Relaxed surfaces of YBi (Fm-3m)

Miller indices refer to the conventional cell with roughly a = 6.3 Å. A slab's termination, or an adsorbate's site, needn't be the most stable one. Unless it was free, the lattice is the bulk crystal's, which may come from another functional.

A (100) slab (3 Bi and 3 Y atoms), relaxed in r2SCAN:
6
Lattice="4.4711 0 0 0 4.4711 0 0 0 21.6231" pbc="T T F"
Bi 2.236 2.236 7.542
Y 0 0 7.773
Bi 0 0 10.812
Y 2.236 2.236 10.812
Y 0 0 13.85
Bi 2.236 2.236 14.081

A (100) slab with H added as an adsorbate (6 Bi, 1 H and 6 Y atoms), relaxed in r2SCAN with the first 8 atoms held:
13
Lattice="4.4711 4.4711 0 -4.4711 4.4711 0 0 0 21.6231" pbc="T T F"
Bi -2.236 2.236 6.292
Bi 2.236 2.236 6.292
Y 0 0 6.523
Y 0 4.471 6.523
Bi 0 0 9.562
Y -2.236 2.236 9.562
Y 2.236 2.236 9.562
Bi 0 4.471 9.562
Y 0.013 0.33 12.622
Y 0.013 4.141 12.622
Bi -1.879 6.707 12.788
Bi 1.905 6.707 12.787
H 0.006 2.236 13.633

A (100) slab with H added as an adsorbate (6 Bi, 1 H and 6 Y atoms), relaxed in r2SCAN with the first 8 atoms held:
13
Lattice="4.4711 4.4711 0 -4.4711 4.4711 0 0 0 21.6231" pbc="T T F"
Bi -2.236 2.236 6.292
Bi 2.236 2.236 6.292
Y 0 0 6.523
Y 0 4.471 6.523
Bi 0 0 9.562
Y -2.236 2.236 9.562
Y 2.236 2.236 9.562
Bi 0 4.471 9.562
Y -0.085 4.386 12.567
Y 4.408 4.408 12.66
Bi 2.161 2.161 12.844
Bi 2.167 6.638 12.833
H 3.312 3.312 14.114

A (100) slab with H added as an adsorbate (6 Bi, 1 H and 6 Y atoms), relaxed in r2SCAN with the first 8 atoms held:
13
Lattice="4.4711 4.4711 0 -4.4711 4.4711 0 0 0 21.6231" pbc="T T F"
Bi -2.236 2.236 6.292
Bi 2.236 2.236 6.292
Y 0 0 6.523
Y 0 4.471 6.523
Bi 0 0 9.562
Y -2.236 2.236 9.562
Y 2.236 2.236 9.562
Bi 0 4.471 9.562
Y 0 0.019 12.64
Bi -2.236 2.254 12.765
Bi 2.236 2.254 12.765
Y 0 4.489 12.834
H 0 4.496 14.823

A (100) slab (6 Bi and 6 Y atoms), relaxed in r2SCAN with the first 8 atoms held:
12
Lattice="4.4711 4.4711 0 -4.4711 4.4711 0 0 0 21.6231" pbc="T T F"
Bi -2.236 2.236 6.292
Bi 2.236 2.236 6.292
Y 0 0 6.523
Y 0 4.471 6.523
Bi 0 0 9.562
Y -2.236 2.236 9.562
Y 2.236 2.236 9.562
Bi 0 4.471 9.562
Y -4.466 4.466 12.599
Y 0.005 4.476 12.599
Bi -2.224 2.236 12.832
Bi 2.235 2.236 12.832

A (100) slab with CO added as an adsorbate (6 Bi, 1 C, 1 O and 6 Y atoms), relaxed in r2SCAN with the first 8 atoms held:
14
Lattice="4.4711 4.4711 0 -4.4711 4.4711 0 0 0 21.6231" pbc="T T F"
Bi -2.236 2.236 6.292
Bi 2.236 2.236 6.292
Y 0 0 6.523
Y 0 4.471 6.523
Bi 0 0 9.562
Y -2.236 2.236 9.562
Y 2.236 2.236 9.562
Bi 0 4.471 9.562
Y 0 4.466 12.604
Y 0 8.931 12.636
Bi -2.235 6.705 12.848
Bi 2.235 6.705 12.848
C 0 0.436 15.118
O 0 0.657 16.228

A (100) slab with CO added as an adsorbate (6 Bi, 1 C, 1 O and 6 Y atoms), relaxed in r2SCAN with the first 8 atoms held:
14
Lattice="4.4711 4.4711 0 -4.4711 4.4711 0 0 0 21.6231" pbc="T T F"
Bi -2.236 2.236 6.292
Bi 2.236 2.236 6.292
Y 0 0 6.523
Y 0 4.471 6.523
Bi 0 0 9.562
Y -2.236 2.236 9.562
Y 2.236 2.236 9.562
Bi 0 4.471 9.562
Y 0 0.235 12.734
Y 0 4.355 12.704
Bi -2.036 6.734 12.716
Bi 2.035 6.734 12.716
C -0.001 2.074 14.334
O 0 3.092 14.941
